Relaxed structures from a DFT study of Ti(CH3NCH2)(N(CH3)2)2Cp adsorbed on Si-terminated C49-TiSi2(021) (axes a < c < b)

They can include metastable forms and reference structures, such as a clean host or a free molecule. Learned potentials proposed many of the starting structures, and made any amorphous part.

A slab (C11H22N3Si84Ti43, net moment 0.9 μB), relaxed in rev-vdW-DF2 with the first 70 atoms held:
163
Lattice="14.5656 0 0 -6.4782 13.0456 0 0 0 27.5" pbc="T T F"
Si 7.088 1.365 6
Si 4.082 3.228 6
Si 1.076 5.092 6
Si -1.93 6.956 6
Si 9.629 8.819 6
Si 6.623 10.683 6
Si 3.616 12.547 6
Si 0.186 0.299 6.371
Si 11.745 2.163 6.371
Si 8.739 4.027 6.371
Si 5.732 5.89 6.371
Si 2.726 7.754 6.371
Si -0.28 9.618 6.371
Si -3.286 11.481 6.371
Ti 4.557 0.638 7.026
Ti 1.551 2.502 7.026
Ti -1.455 4.365 7.026
Ti 10.104 6.229 7.026
Ti 7.098 8.092 7.026
Ti 4.091 9.956 7.026
Ti 1.085 11.82 7.026
Ti 9.312 1.595 7.299
Ti 6.306 3.459 7.299
Ti 3.3 5.322 7.299
Ti 0.293 7.186 7.299
Ti -2.713 9.05 7.299
Ti 8.846 10.913 7.299
Ti 5.84 12.777 7.299
Si 2.124 0.07 7.954
Si -0.882 1.933 7.954
Si 10.677 3.797 7.954
Si 7.671 5.661 7.954
Si 4.665 7.524 7.954
Si 1.658 9.388 7.954
Si -1.348 11.252 7.954
Si 6.78 0.868 8.325
Si 3.774 2.732 8.325
Si 0.768 4.595 8.325
Si -2.238 6.459 8.325
Si 9.321 8.323 8.325
Si 6.315 10.186 8.325
Si 3.309 12.05 8.325
Si 10.971 0.914 9.162
Si 7.964 2.778 9.162
Si 4.958 4.641 9.162
Si 1.952 6.505 9.162
Si -1.054 8.369 9.162
Si -4.061 10.232 9.162
Si 7.499 12.096 9.162
Si 1.062 1.712 9.533
Si 12.621 3.576 9.533
Si 9.615 5.44 9.533
Si 6.608 7.303 9.533
Si 3.602 9.167 9.533
Si 0.596 11.031 9.533
Si -2.41 12.894 9.533
Ti 8.439 0.187 10.188
Ti 5.433 2.051 10.188
Ti 2.427 3.915 10.188
Ti -0.579 5.778 10.188
Ti -3.586 7.642 10.188
Ti 7.974 9.506 10.188
Ti 4.967 11.369 10.188
Ti 13.194 1.145 10.46
Ti 10.188 3.008 10.46
Ti 7.182 4.872 10.46
Ti 4.176 6.736 10.46
Ti 1.169 8.599 10.46
Ti -1.837 10.463 10.46
Ti -4.843 12.326 10.46
Si 2.993 1.475 11.14
Si -0.01 3.345 11.141
Si 2.52 10.789 11.143
Si -0.478 12.646 11.14
Si 11.544 5.226 11.17
Si 8.539 7.069 11.167
Si 5.567 8.926 11.16
Si 10.632 0.37 11.511
Si 7.624 2.221 11.514
Si 4.62 4.095 11.516
Si 1.643 5.964 11.497
Si -1.346 7.856 11.464
Si -4.384 9.758 11.49
Si 7.154 11.583 11.503
Si 0.259 0.467 12.31
Si 11.813 2.284 12.313
Si 8.815 4.124 12.313
Si 5.808 6.011 12.315
Si 2.832 7.893 12.31
Si -0.183 9.746 12.326
Si -3.202 11.636 12.32
Si 4.955 1.266 12.814
Si 1.963 3.16 12.829
Si 4.463 10.609 12.788
Si 1.479 12.452 12.83
Si -1.03 5.035 12.856
Si 10.479 6.953 12.949
Si 7.574 8.748 12.942
Ti 0.389 7.252 13.245
Ti -2.637 9.157 13.201
Ti 9.342 1.621 13.328
Ti 6.331 3.488 13.326
Ti 3.344 5.381 13.336
Ti 8.864 11.067 13.313
Ti 5.859 12.842 13.338
Ti 2.506 0.634 13.606
Ti -0.518 2.569 13.616
Ti 11.043 4.395 13.57
Ti 8.027 6.186 13.595
Ti 5.062 8.133 13.613
Ti 1.973 9.971 13.65
Ti -1.006 11.787 13.6
Si -2.006 6.806 14.236
Si 6.326 10.364 14.308
Si 6.818 0.934 14.356
Si 3.846 2.795 14.364
Si 0.874 4.728 14.356
Si 3.352 12.128 14.367
Si 9.737 8.978 14.454
Si 0.103 0.235 14.621
Si 11.656 2.071 14.628
Si 8.677 3.828 14.619
Si 5.649 5.755 14.627
Si 2.674 7.641 14.615
Si -0.522 9.34 14.73
Si -3.361 11.25 14.76
H 9.985 6.404 15.701
H 8.199 6.737 15.756
C 9.197 6.959 16.223
C -1.818 7.121 16.152
N 9.441 8.416 16.218
H 7.332 8.749 16.273
N -1.151 8.418 16.431
H -2.863 7.092 16.588
H -1.035 11.268 16.613
H -1.814 12.867 16.578
H -1.304 6.293 16.668
H 0.812 7.64 16.695
N -3.176 11.215 16.7
C 8.239 9.028 16.839
H 8.309 10.121 16.838
H 2.343 0.064 16.87
H -5.228 11.72 17.004
C -1.87 11.856 17.021
H 9.096 6.559 17.245
Ti -3.103 9.059 17.179
C 0.063 8.224 17.258
C -4.23 12.085 17.273
H 0.507 9.204 17.489
H 8.123 8.662 17.87
H -1.744 11.946 18.111
H -0.155 7.688 18.191
H -4.146 12.14 18.368
H 9.784 7.24 18.976
H -2.126 6.852 19.064
C -2.629 7.813 19.147
C 10.533 8.018 19.076
C -4.278 9.409 19.237
H 9.32 9.901 19.241
C -2.013 9.074 19.358
C -3.028 10.045 19.422
H -0.949 9.268 19.454
H -2.873 11.104 19.596

A slab (C11H22N3Si84Ti43), relaxed in rev-vdW-DF2 with the first 70 atoms held:
163
Lattice="14.5656 0 0 -6.4782 13.0456 0 0 0 27.5" pbc="T T F"
Si 7.088 1.365 6
Si 4.082 3.228 6
Si 1.076 5.092 6
Si -1.93 6.956 6
Si 9.629 8.819 6
Si 6.623 10.683 6
Si 3.616 12.547 6
Si 0.186 0.299 6.371
Si 11.745 2.163 6.371
Si 8.739 4.027 6.371
Si 5.732 5.89 6.371
Si 2.726 7.754 6.371
Si -0.28 9.618 6.371
Si -3.286 11.481 6.371
Ti 4.557 0.638 7.026
Ti 1.551 2.502 7.026
Ti -1.455 4.365 7.026
Ti 10.104 6.229 7.026
Ti 7.098 8.092 7.026
Ti 4.091 9.956 7.026
Ti 1.085 11.82 7.026
Ti 9.312 1.595 7.299
Ti 6.306 3.459 7.299
Ti 3.3 5.322 7.299
Ti 0.293 7.186 7.299
Ti -2.713 9.05 7.299
Ti 8.846 10.913 7.299
Ti 5.84 12.777 7.299
Si 2.124 0.07 7.954
Si -0.882 1.933 7.954
Si 10.677 3.797 7.954
Si 7.671 5.661 7.954
Si 4.665 7.524 7.954
Si 1.658 9.388 7.954
Si -1.348 11.252 7.954
Si 6.78 0.868 8.325
Si 3.774 2.732 8.325
Si 0.768 4.595 8.325
Si -2.238 6.459 8.325
Si 9.321 8.323 8.325
Si 6.315 10.186 8.325
Si 3.309 12.05 8.325
Si 10.971 0.914 9.162
Si 7.964 2.778 9.162
Si 4.958 4.641 9.162
Si 1.952 6.505 9.162
Si -1.054 8.369 9.162
Si -4.061 10.232 9.162
Si 7.499 12.096 9.162
Si 1.062 1.712 9.533
Si 12.621 3.576 9.533
Si 9.615 5.44 9.533
Si 6.608 7.303 9.533
Si 3.602 9.167 9.533
Si 0.596 11.031 9.533
Si -2.41 12.894 9.533
Ti 8.439 0.187 10.188
Ti 5.433 2.051 10.188
Ti 2.427 3.915 10.188
Ti -0.579 5.778 10.188
Ti -3.586 7.642 10.188
Ti 7.974 9.506 10.188
Ti 4.967 11.369 10.188
Ti 13.194 1.145 10.46
Ti 10.188 3.008 10.46
Ti 7.182 4.872 10.46
Ti 4.176 6.736 10.46
Ti 1.169 8.599 10.46
Ti -1.837 10.463 10.46
Ti -4.843 12.326 10.46
Si 2.992 1.474 11.135
Si -0.004 3.335 11.125
Si 11.551 5.206 11.13
Si 8.541 7.071 11.134
Si 5.542 8.927 11.125
Si 2.519 10.794 11.15
Si -0.487 12.634 11.191
Si 10.646 0.375 11.503
Si 7.655 2.284 11.483
Si 4.606 4.115 11.504
Si 1.616 5.966 11.514
Si -1.382 7.854 11.517
Si -4.38 9.723 11.518
Si 7.174 11.55 11.511
Si 0.272 0.425 12.296
Si 11.835 2.289 12.312
Si 8.825 4.167 12.329
Si 5.802 6.032 12.309
Si 2.795 7.882 12.321
Si -0.22 9.757 12.358
Si -3.166 11.614 12.354
Si 1.956 3.172 12.809
Si -1.032 4.998 12.766
Si 10.507 6.886 12.793
Si 7.509 8.759 12.804
Si 4.522 10.586 12.772
Si 4.959 1.297 12.852
Si 1.477 12.476 12.909
Ti 9.387 1.664 13.3
Ti 6.324 3.584 13.272
Ti 3.332 5.397 13.339
Ti 0.321 7.231 13.332
Ti -2.704 9.115 13.331
Ti 8.896 10.982 13.34
Ti 5.894 12.835 13.309
Ti 2.507 0.668 13.584
Ti -0.5 2.536 13.59
Ti 11.05 4.397 13.597
Ti 8.043 6.263 13.605
Ti 5.044 8.138 13.595
Ti 2.004 9.977 13.611
Ti -0.986 11.761 13.855
Si 6.952 1.266 14.262
Si 3.808 2.884 14.346
Si -2.137 6.534 14.27
Si 9.392 8.42 14.33
Si 3.513 12.174 14.26
Si 0.815 4.707 14.359
Si 6.393 10.294 14.354
Si 0.102 0.195 14.598
Si 11.684 2.056 14.626
Si 8.636 3.876 14.644
Si 5.661 5.794 14.625
Si 2.66 7.644 14.635
Si -0.421 9.377 14.799
Si -3.392 11.4 14.815
H 1.721 11.824 15.573
C 6.228 0.79 15.996
H 5.2 1.189 16.003
N -0.266 12.381 16.091
H -2.859 8.628 16.301
C 1.056 11.886 16.456
H -1.871 7.232 16.727
N -0.827 9.091 16.71
N -3.65 11.405 16.732
H -5.043 13.012 16.672
H 3.125 0.481 16.802
H 6.799 1.261 16.822
H 8.894 10.767 16.801
H 1.018 10.853 16.831
H -4.5 9.444 16.895
H 0.411 7.394 16.974
C -2.045 8.299 16.961
Ti -1.472 11.151 17.101
C -4.073 12.765 17.139
H 1.245 8.942 17.215
C -4.692 10.471 17.218
H 1.554 12.525 17.206
C 0.299 8.412 17.387
H -2.365 8.374 18.014
H -4.203 12.822 18.229
H -4.766 10.496 18.317
H 0.118 8.329 18.47
H 6.838 0.1 18.744
C -0.382 12.38 18.949
H 4.221 0.52 18.959
H 0.838 10.52 19.138
C -1.768 12.603 19.065
C -0.134 11.004 19.157
C -1.378 10.377 19.431
C -2.384 11.362 19.376
H -3.438 11.2 19.571
H -1.527 9.329 19.677

A slab (C11H22N3Si84Ti43), relaxed in rev-vdW-DF2 with the first 70 atoms held:
163
Lattice="14.5656 0 0 -6.4782 13.0456 0 0 0 27.5" pbc="T T F"
Si 7.088 1.365 6
Si 4.082 3.228 6
Si 1.076 5.092 6
Si -1.93 6.956 6
Si 9.629 8.819 6
Si 6.623 10.683 6
Si 3.616 12.547 6
Si 0.186 0.299 6.371
Si 11.745 2.163 6.371
Si 8.739 4.027 6.371
Si 5.732 5.89 6.371
Si 2.726 7.754 6.371
Si -0.28 9.618 6.371
Si -3.286 11.481 6.371
Ti 4.557 0.638 7.026
Ti 1.551 2.502 7.026
Ti -1.455 4.365 7.026
Ti 10.104 6.229 7.026
Ti 7.098 8.092 7.026
Ti 4.091 9.956 7.026
Ti 1.085 11.82 7.026
Ti 9.312 1.595 7.299
Ti 6.306 3.459 7.299
Ti 3.3 5.322 7.299
Ti 0.293 7.186 7.299
Ti -2.713 9.05 7.299
Ti 8.846 10.913 7.299
Ti 5.84 12.777 7.299
Si 2.124 0.07 7.954
Si -0.882 1.933 7.954
Si 10.677 3.797 7.954
Si 7.671 5.661 7.954
Si 4.665 7.524 7.954
Si 1.658 9.388 7.954
Si -1.348 11.252 7.954
Si 6.78 0.868 8.325
Si 3.774 2.732 8.325
Si 0.768 4.595 8.325
Si -2.238 6.459 8.325
Si 9.321 8.323 8.325
Si 6.315 10.186 8.325
Si 3.309 12.05 8.325
Si 10.971 0.914 9.162
Si 7.964 2.778 9.162
Si 4.958 4.641 9.162
Si 1.952 6.505 9.162
Si -1.054 8.369 9.162
Si -4.061 10.232 9.162
Si 7.499 12.096 9.162
Si 1.062 1.712 9.533
Si 12.621 3.576 9.533
Si 9.615 5.44 9.533
Si 6.608 7.303 9.533
Si 3.602 9.167 9.533
Si 0.596 11.031 9.533
Si -2.41 12.894 9.533
Ti 8.439 0.187 10.188
Ti 5.433 2.051 10.188
Ti 2.427 3.915 10.188
Ti -0.579 5.778 10.188
Ti -3.586 7.642 10.188
Ti 7.974 9.506 10.188
Ti 4.967 11.369 10.188
Ti 13.194 1.145 10.46
Ti 10.188 3.008 10.46
Ti 7.182 4.872 10.46
Ti 4.176 6.736 10.46
Ti 1.169 8.599 10.46
Ti -1.837 10.463 10.46
Ti -4.843 12.326 10.46
Si 2.987 1.477 11.132
Si -0.005 3.338 11.135
Si 11.551 5.207 11.135
Si 8.542 7.07 11.136
Si 5.539 8.93 11.135
Si 2.534 10.777 11.127
Si -0.486 12.646 11.13
Si 10.643 0.374 11.514
Si 7.651 2.277 11.491
Si 4.623 4.108 11.518
Si 1.614 5.968 11.525
Si -1.385 7.835 11.524
Si -4.395 9.693 11.52
Si 7.161 11.553 11.518
Si 0.256 0.418 12.32
Si 11.825 2.285 12.322
Si 8.823 4.16 12.329
Si 5.807 6.017 12.321
Si 2.801 7.879 12.32
Si -0.208 9.731 12.338
Si -3.207 11.613 12.307
Si 4.944 1.301 12.827
Si 1.964 3.172 12.82
Si -1.034 5.025 12.791
Si 10.513 6.899 12.803
Si 7.51 8.758 12.814
Si 4.515 10.61 12.808
Si 1.496 12.441 12.777
Ti 9.36 1.653 13.325
Ti 6.341 3.529 13.338
Ti 3.338 5.393 13.342
Ti 0.329 7.265 13.348
Ti -2.666 9.121 13.333
Ti 8.886 10.98 13.335
Ti 5.881 12.841 13.337
Ti 2.493 0.685 13.602
Ti -0.503 2.548 13.6
Ti 11.059 4.411 13.603
Ti 8.05 6.271 13.601
Ti 5.047 8.135 13.602
Ti 2.015 9.999 13.6
Ti -0.967 11.822 13.597
Si 6.926 1.028 14.224
Si -2.154 6.564 14.319
Si 3.39 12.168 14.295
Si 3.838 2.856 14.373
Si 0.83 4.716 14.362
Si 9.395 8.437 14.355
Si 6.381 10.294 14.37
Si 0.111 0.204 14.635
Si 11.679 2.064 14.639
Si 8.676 3.921 14.647
Si 5.671 5.787 14.637
Si 2.673 7.661 14.634
Si -3.383 11.395 14.61
Si -0.297 9.586 14.818
H -0.988 12.324 15.618
C 6.262 0.081 15.834
H 5.635 0.867 16.315
H -2.454 8.284 16.371
H 8.767 0.945 16.483
H -0.45 7.171 16.633
N -0.614 9.299 16.749
H -2.626 10.023 16.704
N 0.753 12.568 16.747
H 3.164 11.442 16.822
H 1.091 8.027 16.942
C -2.069 9.12 16.983
H 3.94 9.882 17.116
C 0.018 8.018 17.165
C 8.116 0.546 17.286
C 3.351 10.688 17.594
H 7.547 1.399 17.71
Ti 0.405 11.001 17.835
H -2.265 8.877 18.037
H 8.773 0.136 18.066
N 2.103 10.153 18.13
H -0.131 7.861 18.247
H 3.974 11.128 18.399
H -2.618 11.31 18.478
H 5.326 0.5 18.65
H 2.973 8.28 18.555
C -1.668 11.402 18.996
C 2.409 9.083 19.067
C -0.905 12.587 19.101
H 1.504 8.638 19.496
C -0.993 10.377 19.727
H -1.331 9.353 19.864
H 3.046 9.45 19.896
C 0.254 12.291 19.861
H 1.057 12.983 20.102
C 0.183 10.932 20.264
H 0.922 10.415 20.868
